Relaxed structures: Cd0.25Mg0.75Se/Hg0.25Mg0.75Se on Hg0.25Mg0.75Se(001)

Each layer is strained to the substrate's lattice, and an alloy is one quasirandom cell.

Bulk Cd0.25Mg0.75Se, strained in its (001) plane (4 Cd, 12 Mg and 16 Se atoms), relaxed in r2SCAN+rVV10:
32
Lattice="8.4726 0 0 0 8.4726 0 0 0 11.9089" pbc="T T T"
Mg 4.263 4.249 0.724
Mg 8.444 4.26 0.744
Mg 4.26 8.458 0.717
Cd 8.439 8.463 0.728
Se 2.121 4.235 2.141
Se 6.351 4.238 2.242
Se 2.166 8.467 2.188
Se 6.295 8.463 2.284
Cd 2.124 2.129 3.746
Mg 6.353 2.121 3.719
Mg 6.354 6.342 3.726
Cd 2.126 6.336 3.751
Se 4.294 2.121 5.267
Se 8.419 2.119 5.257
Se 4.299 6.351 5.263
Se 8.418 6.353 5.254
Mg 8.462 -0.001 6.716
Mg 4.247 4.239 6.717
Mg 8.461 4.239 6.717
Mg 4.248 8.472 6.717
Se 2.121 4.292 8.142
Se 6.351 4.238 8.192
Se 2.119 8.423 8.15
Se 6.355 8.47 8.199
Mg 6.353 2.12 9.642
Cd 2.137 2.124 9.672
Mg 2.118 6.354 9.675
Mg 6.336 6.352 9.657
Se 8.457 6.304 11.103
Se 4.236 6.352 11.146
Se 4.306 2.117 11.194
Se 8.418 2.178 11.153

Bulk Hg0.25Mg0.75Se, strained in its (001) plane (4 Hg, 12 Mg and 16 Se atoms), relaxed in r2SCAN+rVV10:
32
Lattice="8.4726 0 0 0 8.4726 0 0 0 11.962" pbc="T T T"
Mg 4.269 4.244 0.732
Mg 4.262 8.446 0.705
Hg 8.41 8.463 0.722
Mg 8.443 4.262 0.753
Se 2.124 4.24 2.135
Se 2.163 -0.001 2.179
Se 6.353 4.235 2.253
Se 6.262 8.457 2.311
Mg 6.354 2.122 3.732
Mg 6.359 6.331 3.743
Hg 2.127 2.131 3.773
Hg 2.132 6.345 3.781
Se 4.315 2.123 5.304
Se 8.402 2.119 5.292
Se 4.323 6.353 5.302
Se 8.404 6.355 5.29
Mg 4.247 0.002 6.749
Mg 8.463 0.001 6.749
Mg 4.247 4.238 6.748
Mg 8.46 4.238 6.747
Se 6.35 4.238 8.225
Se 2.122 4.322 8.164
Se 2.12 8.404 8.179
Se 6.355 8.471 8.234
Hg 2.153 2.132 9.703
Mg 6.354 2.12 9.677
Mg 2.12 6.356 9.737
Mg 6.328 6.352 9.691
Se 8.447 6.283 11.138
Se 8.412 2.196 11.193
Se 4.24 6.342 11.196
Se 4.33 2.115 11.254

A superlattice of the two layers (7 Cd, 7 Hg, 34 Mg and 48 Se atoms), relaxed in r2SCAN:
96
Lattice="8.4726 0 0 0 8.4726 0 0 0 35.8064" pbc="T T T"
Mg 4.267 0 0.745
Cd 8.43 0.003 0.75
Mg 4.273 4.233 0.772
Mg 8.443 4.237 0.773
Se 2.167 0 2.199
Se 2.12 4.231 2.159
Se 6.291 0.003 2.324
Se 6.36 4.231 2.28
Mg 6.353 6.343 3.742
Cd 2.124 2.128 3.767
Mg 6.353 2.126 3.756
Cd 2.125 6.339 3.762
Se 4.294 2.122 5.289
Se 8.419 2.119 5.28
Se 4.301 6.35 5.274
Se 8.414 6.353 5.264
Mg 4.253 4.242 6.722
Mg 8.455 4.242 6.722
Mg 4.254 8.467 6.72
Mg 8.456 8.467 6.719
Se 2.121 4.296 8.137
Se 2.119 8.416 8.144
Se 6.35 4.237 8.199
Se 6.355 8.468 8.203
Mg 6.347 2.118 9.641
Cd 2.131 2.122 9.66
Mg 2.124 6.353 9.67
Mg 6.342 6.351 9.654
Se 8.412 2.173 11.146
Se 8.462 6.299 11.097
Se 4.241 6.357 11.136
Se 4.302 2.113 11.184
Mg 4.264 4.248 12.605
Mg 8.445 4.252 12.638
Mg 4.259 8.458 12.615
Cd 8.438 8.46 12.634
Se 2.13 4.236 14.019
Se 6.342 4.242 14.118
Se 2.171 8.469 14.092
Se 6.286 8.463 14.187
Cd 2.142 2.14 15.638
Mg 6.329 2.136 15.595
Cd 2.144 6.327 15.64
Mg 6.33 6.332 15.607
Se 8.405 2.203 17.092
Se 8.408 6.271 17.098
Se 4.306 2.129 17.171
Se 4.305 6.34 17.179
Hg 8.4 0.003 18.598
Mg 4.279 4.232 18.638
Mg 4.265 8.47 18.599
Mg 8.435 4.239 18.652
Se 2.122 4.236 20.018
Se 2.161 0.004 20.059
Se 6.26 0.002 20.207
Se 6.356 4.23 20.153
Mg 6.355 2.129 21.628
Mg 6.358 6.339 21.614
Hg 2.127 2.13 21.662
Hg 2.131 6.346 21.659
Se 4.318 2.124 23.191
Se 8.4 2.12 23.18
Se 4.328 6.352 23.175
Se 8.396 6.355 23.164
Mg 4.255 4.243 24.617
Mg 8.453 4.242 24.617
Mg 4.257 8.47 24.618
Mg 8.457 8.469 24.617
Se 2.122 4.326 26.023
Se 2.122 8.4 26.036
Se 6.35 4.238 26.097
Se 6.357 8.467 26.105
Mg 6.347 2.118 27.535
Hg 2.149 2.131 27.558
Mg 2.127 6.358 27.591
Mg 6.335 6.35 27.555
Se 8.455 6.275 28.995
Se 4.243 6.352 29.049
Se 4.328 2.116 29.11
Se 8.404 2.192 29.051
Mg 4.273 4.251 30.53
Mg 4.258 8.452 30.523
Hg 8.41 8.457 30.542
Mg 8.444 4.254 30.568
Se 2.134 4.237 31.931
Se 6.346 4.241 32.049
Se 2.168 8.47 32.003
Se 6.255 8.459 32.128
Mg 6.34 2.136 33.523
Mg 6.343 6.326 33.539
Hg 2.144 2.141 33.586
Hg 2.149 6.331 33.588
Se 4.333 2.128 35.122
Se 8.391 2.178 35.056
Se 4.333 6.343 35.131
Se 8.398 6.294 35.062
